Relaxed structures from a DFT study of the aqueous cleavage of the Si-Si bond of Si(OH)2F-SiH3 (a cluster model of silicon) by F⁻; 3 further explicit waters

They can include metastable forms and fragments. Learned potentials proposed many of the starting structures.

The reactants' complex (2 F, 11 H, 5 O and 2 Si atoms, charge -1, singlet), relaxed in B3LYP-D4 in a continuum of water:
20
pbc="F F F"
O -1.002 1.325 0.808
Si -0.113 1.444 -0.545
O 1.447 1.012 -0.351
F -0.757 0.405 -1.639
Si -0.26 3.59 -1.454
F -0.607 -0.686 2.244
O 1.788 -1.093 1.223
O 0.887 -3.077 -0.523
O -1.548 -2.425 0.546
H -0.867 0.525 1.429
H -0.034 -2.913 -0.193
H 0.453 3.647 -2.757
H -1.683 3.956 -1.672
H 0.353 4.579 -0.53
H 1.608 -1.85 0.619
H 1.653 0.216 0.231
H 0.932 -0.982 1.716
H 1.079 -3.997 -0.286
H -2.091 -1.924 -0.081
H -1.238 -1.753 1.215

The products' complex (2 F, 11 H, 5 O and 2 Si atoms, charge -1, singlet), relaxed in B3LYP-D4 in a continuum of water:
20
pbc="F F F"
O -1.685 -2.679 -1.192
Si -1.024 -1.249 -0.625
O -0.428 -0.104 -1.709
F 0.554 -1.983 -0.518
Si 2.831 0.329 0.357
F -2.545 -0.509 -0.709
O -0.99 -0.928 1.032
O -1.447 1.656 1.824
O -0.66 2.533 -0.744
H -1.035 -3.392 -1.275
H 0.509 -0.231 -1.921
H 3.373 -1.007 0.704
H 3.845 1.363 0.691
H 2.542 0.392 -1.096
H -2.396 1.764 1.985
H -0.952 2.332 0.172
H -1.337 0.704 1.58
H -0.176 -1.226 1.462
H 1.598 0.592 1.133
H -0.576 1.643 -1.152

An intermediate (2 F, 11 H, 5 O and 2 Si atoms, charge -1, singlet), relaxed in B3LYP-D4 in a continuum of water:
20
pbc="F F F"
O 1.066 1.4 0.129
Si -0.58 1.035 0.045
O -1.159 -0.19 1.056
F -0.939 2.24 1.257
Si -1.981 2.058 -1.541
F -0.214 -0.176 -1.156
O 3.104 -0.518 0.064
O 1.252 -2.486 -0.843
O -0.069 -2.654 1.604
H 1.266 2.1 0.768
H -1.505 0.151 1.895
H -2.685 3.283 -1.066
H -3.035 1.111 -2.009
H -1.208 2.451 -2.756
H 2.596 -1.298 -0.247
H 2.421 0.188 0.097
H 0.727 -1.704 -1.11
H 0.861 -2.706 0.033
H -0.455 -1.76 1.434
H 0.54 -2.523 2.347

An intermediate (2 F, 11 H, 5 O and 2 Si atoms, charge -1, singlet), relaxed in B3LYP-D4 in a continuum of water:
20
pbc="F F F"
O 1.332 0.56 -1.619
Si -0.043 1.321 -1.949
O -1.401 0.474 -1.902
F 0.077 1.931 -3.427
Si 1.214 -2.24 0.039
F -0.166 2.629 -1.019
O 1.39 0.77 1.737
O -2.116 -0.713 0.298
O -1.299 1.216 2.037
H 1.331 -0.268 -1.016
H -1.515 2.078 1.651
H 1.429 -3.248 -1.077
H 2.018 -2.934 1.126
H -0.17 -2.716 0.477
H 1.424 0.001 1.118
H 1.837 1.484 1.255
H -1.47 -1.434 0.414
H -1.693 -0.004 -1.057
H -0.317 1.129 1.937
H -1.861 -0.035 0.978
